Relaxed structures: P-3m1 HfS2(0001) on P63mc AlN(0001)A

3 cells of HfS2(0001) on 4 of AlN(0001)A, with [01-10] along [11-20]; the film is strained by −1.3% and −1.3% in the plane and +0.8% along its normal. The learned potential PET-MAD placed the film on the substrate, for up to three pairs of terminations. DFT then relaxed up to 6 Å on each side of the interface, with the rest of the substrate held and the rest of the film rigid, and the same atoms of each slab alone.

The strained slab of P-3m1 HfS2(0001) alone (12 Hf and 24 S atoms), relaxed in r2SCAN+rVV10:
36
Lattice="6.2031 0 0 -3.1016 5.3721 0 0 0 34.56" pbc="T T F"
S 1.658 1.731 6.937
S -1.445 3.518 6.936
S 1.659 5.31 6.936
Hf -0.407 1.727 8.396
Hf 2.694 3.518 8.398
Hf -0.407 5.309 8.39
S 3.728 1.727 9.849
S 0.626 3.521 9.85
S -2.473 5.312 9.852
S 1.658 1.722 12.849
S -1.444 3.513 12.849
S 1.658 5.304 12.849
Hf -0.407 1.723 14.307
Hf 2.694 3.514 14.307
Hf -0.407 5.304 14.307
S 3.726 1.723 15.766
S 0.625 3.514 15.766
S -2.477 5.305 15.766
S 1.658 1.722 18.783
S -1.444 3.513 18.783
S 1.658 5.304 18.783
Hf -0.407 1.723 20.242
Hf 2.694 3.514 20.242
Hf -0.407 5.304 20.242
S 3.726 1.723 21.701
S 0.625 3.514 21.701
S -2.477 5.305 21.701
S 1.655 1.72 24.708
S -1.447 3.51 24.708
S 1.655 5.301 24.708
Hf -0.411 1.714 26.165
Hf 2.691 3.505 26.165
Hf -0.411 5.296 26.165
S 3.725 1.721 27.624
S 0.624 3.511 27.624
S -2.478 5.302 27.624

The interface (36 Al, 12 Hf, 36 N and 24 S atoms), relaxed in r2SCAN+rVV10:
108
Lattice="6.2031 0 0 -3.1016 5.3721 0 0 0 57.6" pbc="T T F"
Al 4.652 2.683 6.62
N 4.652 1.018 7.462
N -0.111 3.517 7.465
N 3.21 3.516 7.464
N 1.548 0.893 7.706
Al 1.549 4.474 7.864
Al 0.085 1.739 8.222
Al 3.015 1.738 8.222
Al -1.552 4.575 8.222
N 1.549 4.475 9.879
N -0.009 1.795 10.085
N 3.11 1.794 10.086
N -1.552 4.465 10.086
Al 1.55 0.893 10.639
Al 4.651 0.88 10.622
Al 0.01 3.589 10.622
Al 3.088 3.586 10.62
N 1.551 0.895 12.516
N 4.652 0.895 12.516
N 0 3.581 12.516
N 3.102 3.581 12.516
Al 0 1.791 13.104
Al 3.102 1.791 13.104
Al -1.551 4.477 13.104
Al 1.551 4.477 13.104
N 0 1.791 15.002
N 3.102 1.791 15.002
N -1.551 4.477 15.002
N 1.551 4.477 15.002
Al 1.551 0.895 15.59
Al 4.652 0.895 15.59
Al 0 3.581 15.59
Al 3.102 3.581 15.59
N 1.551 0.895 17.488
N 4.652 0.895 17.488
N 0 3.581 17.488
N 3.102 3.581 17.488
Al 0 1.791 18.076
Al 3.102 1.791 18.076
Al -1.551 4.477 18.076
Al 1.551 4.477 18.076
N 0 1.791 19.973
N 3.102 1.791 19.973
N -1.551 4.477 19.973
N 1.551 4.477 19.973
Al 1.551 0.895 20.562
Al 4.652 0.895 20.562
Al 0 3.581 20.562
Al 3.102 3.581 20.562
N 1.551 0.895 22.459
N 4.652 0.895 22.459
N 0 3.581 22.459
N 3.102 3.581 22.459
Al 0 1.795 23.059
Al 3.105 1.788 23.059
Al -1.555 4.475 23.059
Al 1.551 4.477 23.057
N 1.55 4.478 24.937
N 0.014 1.811 24.954
N 3.109 1.77 24.954
N -1.575 4.482 24.954
Al 1.55 0.897 25.502
Al 4.681 0.876 25.571
Al 0.003 3.62 25.569
Al 3.068 3.568 25.57
N 4.74 0.986 27.43
N 3.132 3.463 27.429
N -0.122 3.618 27.429
N 1.55 0.899 27.471
Al 3.159 1.714 27.866
Al 0.04 1.885 27.866
Al -1.652 4.47 27.864
S 3.561 0.952 30.338
S 0.497 2.64 30.338
S -2.535 4.512 30.337
Hf 1.542 4.493 31.761
Hf 1.541 0.911 31.921
Hf -1.56 2.703 31.867
S 5.642 0.879 33.288
S 2.564 2.746 33.287
S -0.483 4.478 33.286
S 3.606 0.913 36.269
S 0.504 2.704 36.269
S 3.606 4.495 36.269
Hf 1.541 0.914 37.728
Hf -1.561 2.705 37.728
Hf 1.541 4.495 37.728
S -0.529 0.915 39.187
S 2.573 2.705 39.187
S -0.529 4.496 39.187
S 3.606 0.913 42.204
S 0.504 2.704 42.204
S 3.606 4.495 42.204
Hf 1.541 0.914 43.663
Hf -1.561 2.705 43.663
Hf 1.541 4.495 43.663
S -0.529 0.915 45.122
S 2.573 2.705 45.122
S -0.529 4.496 45.122
S 3.603 0.911 48.128
S 0.501 2.702 48.128
S 3.603 4.492 48.128
Hf 1.537 0.905 49.585
Hf 4.639 2.696 49.585
Hf 1.537 4.487 49.585
S 5.674 0.912 51.045
S 2.572 2.702 51.045
S -0.529 4.493 51.045
